Relaxed crystal structures

ZnO (P42/mnm), relaxed in HSE06:
{"group": "P4_2/mnm", "cell": {"a": 5.546, "c": 3.25}, "sites": [["Zn", "4g", 0.3191, 0.6809, 0], ["O", "4f", 0.3177, 0.3177, 0]]}

ZnO (Pbca), relaxed in HSE06:
{"group": "Pbca", "cell": {"a": 6.451, "b": 5.646, "c": 5.495}, "sites": [["Zn", "8c", 0.134, 0.0896, 0.1822], ["O", "8c", 0.8674, 0.9095, 0.186]]}

ZnO (P6cc), relaxed in HSE06:
{"group": "P6cc", "cell": {"a": 8.845, "c": 5.22}, "sites": [["Zn", "12d", 0.4488, 0.1223, 0], ["O", "12d", 0.448, 0.1223, 0.3781]]}

ZnO (Pm-3n), relaxed in HSE06:
{"group": "Pm-3n", "cell": {"a": 5.599}, "sites": [["Zn", "6c", 0.25, 0, 0.5], ["O", "6d", 0.25, 0.5, 0]]}

ZnO (R-3), relaxed in HSE06:
{"group": "R-3", "cell": {"a": 13.329, "c": 3.171}, "sites": [["Zn", "18f", 0.244, 0.0485, 0.2414], ["O", "18f", 0.2442, 0.1947, 0.2566]]}

ZnO (Immm), relaxed in HSE06:
{"group": "Immm", "cell": {"a": 11.593, "b": 11.471, "c": 3.343}, "sites": [["Zn", "4e", 0.1188, 0, 0], ["O", "4g", 0, 0.1237, 0], ["O", "4f", 0.2117, 0, 0.5], ["Zn", "4h", 0, 0.2169, 0.5], ["Zn", "8n", 0.2154, 0.3453, 0], ["O", "8n", 0.3465, 0.211, 0]]}

ZnO (P63), relaxed in HSE06:
{"group": "P6_3", "cell": {"a": 8.61, "c": 5.402}, "sites": [["Zn", "6c", 0.233, 0.0494, 0.316], ["O", "6c", 0.2343, 0.0495, 0.6917], ["Zn", "6c", 0.4851, 0.0968, 0.6856], ["O", "6c", 0.4838, 0.0975, 0.3099], ["Zn", "2b", "1/3", "2/3", 0.6821], ["O", "2b", "1/3", "2/3", 0.313]]}

ZnO (P63/mmc), relaxed in HSE06:
{"group": "P6_3/mmc", "cell": {"a": 3.425, "c": 4.495}, "sites": [["Zn", "2c", "1/3", "2/3", 0.25], ["O", "2d", "1/3", "2/3", 0.75]]}

ZnO (P63/mmc), relaxed in HSEsol:
{"group": "P6_3/mmc", "cell": {"a": 3.397, "c": 4.427}, "sites": [["Zn", "2c", "1/3", "2/3", 0.25], ["O", "2d", "1/3", "2/3", 0.75]]}
